Relaxed crystal structures

NaAuC2 (P4/mmm), relaxed in r2SCAN:
{"group": "P4/mmm", "cell": {"a": 3.729, "c": 5.201}, "sites": [["Na", "1a", 0, 0, 0], ["Au", "1d", 0.5, 0.5, 0.5], ["C", "2h", 0.5, 0.5, 0.119]]}

Cs3NaAu4 (P4/mmm), relaxed in r2SCAN:
{"group": "P4/mmm", "cell": {"a": 4.029, "c": 16.823}, "sites": [["Na", "1a", 0, 0, 0], ["Cs", "2g", 0, 0, 0.2318], ["Cs", "1b", 0, 0, 0.5], ["Au", "2h", 0.5, 0.5, 0.0857], ["Au", "2h", 0.5, 0.5, 0.3659]]}

Na3AuTe (P4/nmm), relaxed in r2SCAN:
{"group": "P4/nmm", "origin": 2, "cell": {"a": 5.022, "c": 11.075}, "sites": [["Na", "2a", 0.75, 0.25, 0], ["Na", "4f", 0.75, 0.25, 0.3371], ["Te", "2c", 0.25, 0.25, 0.1671], ["Au", "2c", 0.25, 0.25, 0.5124]]}

NaLu2AuTe4 (R3m), relaxed in r2SCAN:
{"group": "R3m", "cell": {"a": 4.389, "c": 43.804}, "sites": [["Te", "3a", 0, 0, 0], ["Lu", "3a", 0, 0, 0.705], ["Te", "3a", 0, 0, 0.4109], ["Au", "3a", 0, 0, 0.1038], ["Te", "3a", 0, 0, 0.1647], ["Lu", "3a", 0, 0, 0.8683], ["Te", "3a", 0, 0, 0.5743], ["Na", "3a", 0, 0, 0.2855]]}

Cs4NaAu5 (Amm2), relaxed in r2SCAN:
{"group": "Amm2", "cell": {"a": 4.268, "b": 4.185, "c": 40.456}, "sites": [["Au", "2a", 0, 0, 0], ["Au", "2a", 0, 0, 0.1058], ["Au", "2a", 0, 0, 0.2127], ["Au", "2a", 0, 0, 0.3193], ["Au", "2a", 0, 0, 0.4425], ["Cs", "2b", 0.5, 0, 0.5512], ["Cs", "2b", 0.5, 0, 0.6576], ["Cs", "2b", 0.5, 0, 0.7643], ["Cs", "2b", 0.5, 0, 0.8717], ["Na", "2b", 0.5, 0, 0.9554]]}

Rb3NaAu4 (I-4m2), relaxed in r2SCAN:
{"group": "I-4m2", "cell": {"a": 4.209, "c": 30.711}, "sites": [["Na", "2c", 0, 0.5, 0.25], ["Rb", "2a", 0, 0, 0], ["Rb", "4e", 0, 0, 0.1282], ["Au", "4e", 0, 0, 0.4332], ["Au", "4e", 0, 0, 0.3167]]}
